Relaxed structures: Fm-3m Pd(111) on P63/mmc InSe(0001)

9 cells of Pd(111) on 4 of InSe(0001), with [01-1] along [11-20]; the film is strained by −2.6% and −2.6% in the plane and +2.8% along its normal. The learned potential PET-MAD placed the film on the substrate, for up to three pairs of terminations. DFT then relaxed up to 6 Å on each side of the interface, with the rest of the substrate held and the rest of the film rigid, and the same atoms of each slab alone.

The interface (In24Pd54Se24), relaxed in r2SCAN+rVV10:
102
Lattice="8.0513 0 0 -4.0256 6.9726 0 0 0 50.4" pbc="T T F"
Se 0.006 2.33 7.178
Se 4.032 2.33 7.178
Se -2.006 5.816 7.178
Se 2.019 5.816 7.178
In 2.019 1.17 8.448
In 6.044 1.17 8.448
In 0.006 4.656 8.448
In 4.032 4.656 8.448
In 2.013 1.162 11.246
In 6.038 1.162 11.246
In 0 4.648 11.246
In 4.026 4.648 11.246
Se 0 2.324 12.513
Se 4.026 2.324 12.513
Se -2.013 5.81 12.513
Se 2.013 5.81 12.513
Se 2.013 1.162 15.642
Se 6.038 1.162 15.642
Se 0 4.648 15.642
Se 4.026 4.648 15.642
In 0 2.324 16.91
In 4.026 2.324 16.91
In -2.013 5.81 16.91
In 2.013 5.81 16.91
In 0 2.324 19.701
In 4.026 2.324 19.701
In -2.013 5.81 19.701
In 2.013 5.81 19.701
Se 2.013 1.162 20.968
Se 6.038 1.162 20.968
Se 0 4.648 20.968
Se 4.026 4.648 20.968
Se 0 2.324 24.097
Se 4.026 2.324 24.097
Se -2.013 5.81 24.097
Se 2.013 5.81 24.097
In 2.012 1.162 25.35
In 6.032 1.162 25.351
In 4.023 4.65 25.373
In -0.003 4.653 25.35
In 2.101 1.085 28.134
In 6.039 1.091 28.139
In 0.04 4.644 28.139
In 4.064 4.603 28.184
Se 0.047 2.271 29.358
Se 4.067 2.273 29.531
Se -1.966 5.761 29.533
Se 2.048 5.763 29.537
Pd 0.019 2.268 31.797
Pd 2.702 2.274 31.76
Pd 5.378 2.276 31.775
Pd -1.336 4.593 31.773
Pd 1.357 4.594 31.776
Pd -2.671 6.913 31.761
Pd 0.009 6.921 31.786
Pd 2.699 6.918 31.779
Pd 4.034 4.597 31.852
Pd 0.011 0.713 34.086
Pd 2.695 0.72 34.098
Pd 5.38 0.715 34.11
Pd -1.332 3.044 34.085
Pd 1.359 3.047 34.087
Pd 4.041 3.035 34.135
Pd -2.663 5.368 34.134
Pd 0.015 5.368 34.109
Pd 2.695 5.367 34.14
Pd 1.358 1.488 36.389
Pd 4.041 1.487 36.407
Pd 6.727 1.49 36.397
Pd 0.016 3.811 36.396
Pd 2.697 3.81 36.415
Pd 5.385 3.812 36.418
Pd -1.325 6.139 36.406
Pd 1.357 6.137 36.414
Pd 4.043 6.141 36.415
Pd -0.025 2.287 38.706
Pd 2.658 2.287 38.706
Pd 5.342 2.287 38.706
Pd -1.367 4.611 38.706
Pd 1.317 4.611 38.706
Pd 4 4.611 38.706
Pd -2.709 6.935 38.706
Pd -0.025 6.935 38.706
Pd 2.658 6.935 38.706
Pd -0.021 0.736 40.994
Pd 2.662 0.736 40.994
Pd 5.346 0.736 40.994
Pd -1.363 3.06 40.994
Pd 1.32 3.06 40.994
Pd 4.004 3.06 40.994
Pd -2.705 5.385 40.994
Pd -0.021 5.385 40.994
Pd 2.662 5.385 40.994
Pd 1.319 1.513 43.311
Pd 4.003 1.513 43.311
Pd 6.686 1.513 43.311
Pd -0.023 3.838 43.311
Pd 2.661 3.838 43.311
Pd 5.345 3.838 43.311
Pd -1.365 6.162 43.311
Pd 1.319 6.162 43.311
Pd 4.003 6.162 43.311

The strained slab of Fm-3m Pd(111) alone (Pd54), relaxed in r2SCAN+rVV10:
54
Lattice="8.0513 0 0 -4.0256 6.9726 0 0 0 25.6" pbc="T T F"
Pd 0.014 2.261 7.051
Pd 2.699 2.261 7.056
Pd 5.383 2.261 7.056
Pd -1.326 4.585 7.056
Pd 1.357 4.585 7.056
Pd 4.04 4.585 7.061
Pd -2.668 6.909 7.056
Pd 0.014 6.909 7.057
Pd 2.698 6.91 7.056
Pd 0.01 0.709 9.371
Pd 2.694 0.709 9.373
Pd 5.378 0.709 9.373
Pd -1.331 3.033 9.371
Pd 1.352 3.033 9.372
Pd 4.036 3.032 9.374
Pd -2.673 5.358 9.374
Pd 0.01 5.357 9.373
Pd 2.694 5.357 9.375
Pd 1.35 1.485 11.656
Pd 4.035 1.484 11.659
Pd 6.718 1.485 11.657
Pd 0.007 3.808 11.657
Pd 2.691 3.808 11.659
Pd 5.376 3.808 11.66
Pd -1.334 6.133 11.661
Pd 1.35 6.133 11.66
Pd 4.034 6.133 11.66
Pd 0.009 2.261 13.943
Pd 2.693 2.261 13.943
Pd 5.377 2.261 13.943
Pd -1.332 4.585 13.943
Pd 1.351 4.585 13.943
Pd 4.035 4.585 13.943
Pd -2.674 6.909 13.943
Pd 0.009 6.909 13.943
Pd 2.693 6.909 13.943
Pd 0.013 0.711 16.232
Pd 2.697 0.711 16.232
Pd 5.381 0.711 16.232
Pd -1.329 3.035 16.232
Pd 1.355 3.035 16.232
Pd 4.039 3.035 16.232
Pd -2.67 5.359 16.232
Pd 0.013 5.359 16.232
Pd 2.697 5.359 16.232
Pd 1.354 1.488 18.549
Pd 4.037 1.488 18.549
Pd 6.721 1.488 18.549
Pd 0.012 3.812 18.549
Pd 2.696 3.812 18.549
Pd 5.379 3.812 18.549
Pd -1.33 6.136 18.549
Pd 1.354 6.136 18.549
Pd 4.037 6.136 18.549
